Relaxed surfaces of Hf2N2ScZrC2 (P21/m)

Miller indices refer to the conventional cell with roughly a = 6.5 Å, b = 3.2 Å, c = 9.2 Å, beta = 90.1°. A slab's termination, or an adsorbate's site, needn't be the most stable one. Unless it was free, the lattice is the bulk crystal's, which may come from another functional.

A (001) slab (4 C, 4 Hf, 4 N, 2 Sc and 2 Zr atoms), relaxed in r2SCAN:
16
Lattice="3.248 0 0 0 6.4954 0 0 0 21.9587" pbc="T T F"
N 2.436 2.463 7.532
N 2.436 5.653 7.529
Sc 0.812 0.813 7.59
Zr 0.812 4.058 7.621
C 0.812 0.814 9.799
Hf 2.436 2.417 9.839
C 0.812 4.059 9.783
Hf 2.436 5.702 9.832
Hf 0.812 0.793 12.127
Hf 0.812 4.078 12.119
C 2.436 2.437 12.175
C 2.436 5.682 12.16
Zr 2.436 2.438 14.338
N 0.812 0.843 14.43
N 0.812 4.032 14.427
Sc 2.436 5.683 14.368

A (001) slab with H added as an adsorbate (8 C, 1 H, 8 Hf, 8 N, 4 Sc and 4 Zr atoms), relaxed in r2SCAN with the first 16 atoms held:
33
Lattice="-6.4961 0 0 -3.248 -6.4954 0 0 0 21.9587" pbc="T T F"
Sc -8.932 -5.683 6.34
Sc -5.684 -5.683 6.34
N -7.308 -4.032 6.282
N -4.06 -4.032 6.282
N -4.06 -0.843 6.279
N -0.812 -0.843 6.279
Zr -5.684 -2.438 6.371
Zr -2.436 -2.438 6.371
C -8.932 -5.682 8.549
C -5.684 -5.682 8.549
C -5.684 -2.437 8.533
C -2.436 -2.437 8.533
Hf -7.308 -4.078 8.589
Hf -4.06 -4.078 8.589
Hf -4.06 -0.793 8.582
Hf -0.812 -0.793 8.582
Hf -8.919 -5.687 10.899
Hf -5.697 -5.687 10.899
C -7.308 -4.056 10.895
C -4.06 -4.058 10.935
Hf -5.698 -2.432 10.893
Hf -2.422 -2.432 10.893
C -4.06 -0.81 10.908
C -0.812 -0.817 10.908
Zr -4.06 -4.058 13.113
Sc -4.06 -0.824 13.137
Sc -0.812 -0.802 13.137
N -8.949 -5.662 13.155
N -5.667 -5.662 13.155
N -5.667 -2.455 13.153
N -2.454 -2.455 13.153
Zr -7.308 -4.058 13.306
H -7.308 -4.051 15.246

A (001) slab with H added as an adsorbate (8 C, 1 H, 8 Hf, 8 N, 4 Sc and 4 Zr atoms), relaxed in r2SCAN with the first 16 atoms held:
33
Lattice="-6.4961 0 0 -3.248 -6.4954 0 0 0 21.9587" pbc="T T F"
Sc -8.932 -5.683 6.34
Sc -5.684 -5.683 6.34
N -7.308 -4.032 6.282
N -4.06 -4.032 6.282
N -4.06 -0.843 6.279
N -0.812 -0.843 6.279
Zr -5.684 -2.438 6.371
Zr -2.436 -2.438 6.371
C -8.932 -5.682 8.549
C -5.684 -5.682 8.549
C -5.684 -2.437 8.533
C -2.436 -2.437 8.533
Hf -7.308 -4.078 8.589
Hf -4.06 -4.078 8.589
Hf -4.06 -0.793 8.582
Hf -0.812 -0.793 8.582
Hf -8.932 -5.683 10.888
Hf -5.684 -5.697 10.908
Hf -5.684 -2.423 10.907
Hf -2.436 -2.439 10.878
C -4.061 -0.815 10.884
C -0.812 -0.815 10.884
C -7.303 -4.059 10.956
C -4.065 -4.059 10.956
N -5.684 -5.789 13.061
N -5.684 -2.334 13.058
Sc -4.058 -0.815 13.099
Sc -0.814 -0.815 13.099
N -8.932 -5.616 13.197
Zr -7.273 -4.061 13.22
Zr -4.095 -4.061 13.22
N -2.436 -2.503 13.2
H -5.684 -4.062 14.703
